Relaxed structures: F-43m CdSe(110) on Fm-3m HfO2(110)

3 cells of CdSe(110) on 4 of HfO2(110), with [1-1-2] along [1-10]; the film is strained by −4.8% and −4.8% in the plane and +5.2% along its normal. The learned potential PET-MAD placed the film on the substrate, for up to three pairs of terminations. DFT then relaxed up to 6 Å on each side of the interface, with the rest of the substrate held and the rest of the film rigid, and the same atoms of each slab alone.

The interface (33 Cd, 44 Hf, 88 O and 33 Se atoms), relaxed in r2SCAN+rVV10:
198
Lattice="7.1247 0 0 0 10.0759 0 0 0 57.6" pbc="T T F"
O 1.782 1.212 7.102
O 5.344 1.212 7.102
O 1.782 3.824 7.099
O 5.344 3.824 7.099
O 1.782 6.25 7.102
O 5.344 6.25 7.102
O 1.782 8.862 7.099
O 5.344 8.862 7.099
Hf 0.001 5.034 7.357
Hf 3.563 5.034 7.357
Hf 0.001 10.072 7.357
Hf 3.563 10.072 7.357
Hf 1.783 2.517 8.754
Hf 5.345 2.517 8.754
Hf 1.783 7.554 8.754
Hf 5.345 7.554 8.754
O 0.001 1.262 8.926
O 3.563 1.262 8.926
O 0.002 3.763 8.925
O 3.564 3.763 8.925
O 0.001 6.3 8.926
O 3.563 6.3 8.926
O 0.002 8.801 8.925
O 3.564 8.801 8.925
O 1.782 1.262 10.706
O 5.344 1.262 10.706
O 1.782 3.783 10.706
O 5.344 3.783 10.706
O 1.782 6.3 10.706
O 5.344 6.3 10.706
O 1.782 8.821 10.706
O 5.344 8.821 10.706
Hf 3.561 0 10.778
Hf 7.124 0 10.778
Hf 3.561 5.038 10.778
Hf 7.124 5.038 10.778
O 0 1.259 12.492
O 3.562 1.259 12.492
Hf 1.781 2.519 12.492
Hf 5.343 2.519 12.492
O 0 3.779 12.492
O 3.562 3.779 12.492
O 0 6.297 12.492
O 3.562 6.297 12.492
Hf 1.781 7.557 12.492
Hf 5.343 7.557 12.492
O 0 8.816 12.492
O 3.562 8.816 12.492
Hf 0 0 14.273
Hf 3.562 0 14.273
O 1.781 1.259 14.273
O 5.343 1.259 14.273
O 1.781 3.779 14.273
O 5.343 3.779 14.273
Hf 0 5.038 14.273
Hf 3.562 5.038 14.273
O 1.781 6.297 14.273
O 5.343 6.297 14.273
O 1.781 8.816 14.273
O 5.343 8.816 14.273
O 0 1.259 16.054
O 3.562 1.259 16.054
Hf 1.781 2.519 16.054
Hf 5.343 2.519 16.054
O 0 3.779 16.054
O 3.562 3.779 16.054
O 0 6.297 16.054
O 3.562 6.297 16.054
Hf 1.781 7.557 16.054
Hf 5.343 7.557 16.054
O 0 8.816 16.054
O 3.562 8.816 16.054
Hf 0 0 17.835
Hf 3.562 0 17.835
O 1.781 1.259 17.835
O 5.343 1.259 17.835
O 1.781 3.779 17.835
O 5.343 3.779 17.835
Hf 0 5.038 17.835
Hf 3.562 5.038 17.835
O 1.781 6.297 17.835
O 5.343 6.297 17.835
O 1.781 8.816 17.835
O 5.343 8.816 17.835
O 0 1.259 19.616
O 3.562 1.259 19.616
Hf 1.781 2.519 19.616
Hf 5.343 2.519 19.616
O 0 3.779 19.616
O 3.562 3.779 19.616
O 0 6.297 19.616
O 3.562 6.297 19.616
Hf 1.781 7.557 19.616
Hf 5.343 7.557 19.616
O 0 8.816 19.616
O 3.562 8.816 19.616
O 1.765 4.044 21.169
O 1.804 9.06 21.19
Hf 0.062 0.022 21.339
Hf 3.499 0.069 21.337
O 5.352 1.349 21.329
O 5.361 6.391 21.337
Hf 0.033 5.043 21.406
Hf 3.549 5 21.431
O 1.819 1.475 21.511
O 5.263 8.934 21.5
O 5.413 3.858 21.564
O 1.697 6.484 21.618
O 0.111 8.658 23.021
O 3.383 3.636 23.077
Hf 5.246 7.591 23.076
O 3.71 1.106 23.234
O 7.105 1.121 23.163
Hf 5.417 2.366 23.206
O 3.753 6.152 23.299
O 3.303 8.644 23.346
O 0.328 3.654 23.426
O 6.759 6.175 23.469
Hf 1.86 2.289 23.571
Hf 1.701 7.289 23.564
O 5.346 3.682 24.684
Hf 7.085 9.805 24.717
O 1.748 5.686 24.773
O 1.8 0.705 24.909
Hf 3.613 4.773 24.875
O 5.368 8.57 24.874
Hf 3.792 9.929 24.909
O 5.429 1.009 25.025
Hf 6.891 4.95 25.074
O 1.162 8.278 25.323
O 2.505 3.173 25.46
O 5.146 5.799 25.846
Cd 3.201 2.323 27.401
Se 5.817 2.791 27.529
Se 1.016 5.644 27.64
Cd 1.352 8.167 27.569
Se 3.439 9.711 27.579
Cd 5.529 5.329 28.062
Se 7.112 9.389 29.614
Cd 6.814 1.96 29.74
Cd 4.585 8.916 29.836
Se 2.232 2.646 29.853
Se 4.252 6.309 30.01
Cd 1.854 5.18 30.089
Cd 0.849 8.828 32.038
Se 5.815 2.748 32.067
Cd 5.522 5.345 32.088
Se 3.387 9.487 32.108
Cd 3.318 2.011 32.157
Se 0.854 6.21 32.224
Cd 6.811 2.02 34.385
Se 2.174 2.78 34.384
Cd 2.062 5.378 34.385
Se 4.549 6.138 34.384
Cd 4.437 8.737 34.385
Se 6.924 9.497 34.384
Cd 3.249 2.02 36.658
Se 5.737 2.78 36.657
Cd 5.624 5.378 36.658
Se 0.987 6.138 36.657
Cd 0.874 8.737 36.658
Se 3.362 9.497 36.657
Cd 6.811 2.02 38.931
Se 2.174 2.78 38.929
Cd 2.062 5.378 38.931
Se 4.549 6.138 38.929
Cd 4.437 8.737 38.931
Se 6.924 9.497 38.929
Cd 3.249 2.02 41.203
Se 5.737 2.78 41.202
Cd 5.624 5.378 41.203
Se 0.987 6.138 41.202
Cd 0.874 8.737 41.203
Se 3.362 9.497 41.202
Cd 6.811 2.02 43.476
Se 2.174 2.78 43.475
Cd 2.062 5.378 43.476
Se 4.549 6.138 43.475
Cd 4.437 8.737 43.476
Se 6.924 9.497 43.475
Cd 3.3 1.989 45.685
Cd 5.674 5.348 45.685
Cd 0.925 8.707 45.685
Se 5.789 2.747 45.792
Se 1.039 6.106 45.792
Se 3.414 9.465 45.792
Se 2.17 2.783 47.916
Se 4.545 6.142 47.916
Se 6.92 9.5 47.916
Cd 6.803 2.027 48.161
Cd 2.053 5.385 48.161
Cd 4.428 8.744 48.161
Cd 3.65 1.744 49.726
Cd 6.024 5.102 49.726
Cd 1.275 8.461 49.726
Se 5.897 2.674 50.52
Se 1.147 6.032 50.52
Se 3.522 9.391 50.52

The strained slab of F-43m CdSe(110) alone (33 Cd and 33 Se atoms), relaxed in r2SCAN+rVV10:
66
Lattice="7.1247 0 0 0 10.0759 0 0 0 38.4" pbc="T T F"
Se 5.934 2.652 7.61
Se 1.185 6.009 7.611
Se 3.56 9.368 7.61
Cd 3.688 1.721 8.405
Cd 6.062 5.079 8.404
Cd 1.313 8.437 8.405
Cd 6.842 2.004 9.968
Cd 2.09 5.362 9.97
Cd 4.465 8.72 9.969
Se 2.208 2.76 10.216
Se 4.581 6.119 10.215
Se 6.957 9.478 10.216
Se 5.827 2.724 12.337
Se 1.076 6.083 12.337
Se 3.451 9.441 12.337
Cd 3.337 1.966 12.445
Cd 5.711 5.325 12.445
Cd 0.962 8.684 12.445
Cd 6.847 1.998 14.655
Se 2.21 2.758 14.654
Cd 2.097 5.356 14.655
Se 4.585 6.116 14.654
Cd 4.472 8.715 14.655
Se 6.959 9.475 14.654
Cd 3.284 1.998 16.928
Se 5.772 2.758 16.927
Cd 5.659 5.356 16.928
Se 1.022 6.116 16.927
Cd 0.909 8.715 16.928
Se 3.397 9.475 16.927
Cd 6.847 1.998 19.201
Se 2.21 2.758 19.2
Cd 2.097 5.356 19.201
Se 4.585 6.116 19.2
Cd 4.472 8.715 19.201
Se 6.959 9.475 19.2
Cd 3.284 1.998 21.473
Se 5.772 2.758 21.472
Cd 5.659 5.356 21.473
Se 1.022 6.116 21.472
Cd 0.909 8.715 21.473
Se 3.397 9.475 21.472
Cd 6.847 1.998 23.746
Se 2.21 2.758 23.745
Cd 2.097 5.356 23.746
Se 4.585 6.116 23.745
Cd 4.472 8.715 23.746
Se 6.959 9.475 23.745
Cd 3.335 1.967 25.955
Cd 5.71 5.326 25.955
Cd 0.96 8.685 25.955
Se 5.824 2.725 26.062
Se 1.075 6.084 26.062
Se 3.449 9.443 26.062
Se 2.206 2.761 28.186
Se 4.58 6.12 28.186
Se 6.955 9.478 28.186
Cd 6.838 2.005 28.431
Cd 2.088 5.363 28.431
Cd 4.463 8.722 28.431
Cd 3.685 1.722 29.996
Cd 6.06 5.08 29.996
Cd 1.31 8.439 29.996
Se 5.932 2.651 30.79
Se 1.182 6.01 30.79
Se 3.557 9.369 30.79
